Crystal record: Pd2AgAuZn (Cmcm)

This crystal was modelled from Pd2Au2Zn (I4/mmm; itself a constructed crystal) by replacing 50% of the Au by Ag in an ordered pattern.

r2SCAN: meta-GGA DFT, gave the structure
HSE06: hybrid DFT, relaxed for itself
PBEsol: plane-wave DFT, relaxed for itself
PET-OMAD-S: machine-learned potential, relaxed for itself

Computing times, on virtual CPUs of a shared AMD EPYC server
Method | k-points | One run
r2SCAN | 8×7×7 | 2.1 min on 1 CPU
PBEsol | 8×7×7 | 84 s on 1 CPU
r2SCAN+SOC | 8×7×7 | 2.6 min on 4 CPUs
HSE06 | 8×7×7 | 48 s on 12 CPUs
HSEsol | 8×7×7 | 76 s on 12 CPUs
PET-OMAD-S | n/a | under 1 s on 1 CPU
One run is the wall time to compute the 10-atom cell from scratch, at fixed geometry with those k-points, plus any analysis of its bands, orbitals and charges, which differs between methods.

HSE06 tends to make a metal's bands too wide and its moments too large, so a GGA is often nearer to measurement. The density of states is a broadened average over interpolated bands, and can be 20% or more from the value at the Fermi level itself.

Orthorhombic, Cmcm (No. 63), with a = 4.157 Å, b = 17.959 Å, c = 4.148 Å
Zn 4c (0, 0.7498, 1/4)
Pd 4c (0, 0.3360, 1/4), 4c (0, 0.1637, 1/4)
Ag 4c (0, 0.5555, 1/4)
Au 4c (0, 0.0559, 3/4)

Formation energy (eV/atom): r2SCAN gives −0.343, HSE06 gives −0.415, PBEsol gives −0.313, PET-OMAD-S gives −0.315
Volume per atom (Å³): r2SCAN gives 15.48, HSE06 gives 15.68, PBEsol gives 15.08, PET-OMAD-S gives 15.06
Bulk modulus (GPa): r2SCAN gives 147, HSE06 gives 133, PBEsol gives 163, PET-OMAD-S gives 154
Density of states within 0.4 eV of E_F (states/eV per atom): r2SCAN gives 0.25, HSE06 gives 0.21, PBEsol gives 0.27
Shear modulus (GPa): r2SCAN gives 46, HSE06 gives 45, PBEsol gives 49, PET-OMAD-S gives 49
Debye temperature from elasticity (K): r2SCAN gives 258, HSE06 gives 255, PBEsol gives 266, PET-OMAD-S gives 265

It has no band gap in r2SCAN. It has none in HSE06 or HSEsol either.

At 0 K, PBEsol finds no imaginary vibration at the zone centre. Its r2SCAN energy of mixing from Pd2Au2Zn and Pd2Ag2Zn in the I4/mmm structure is −21 meV/atom.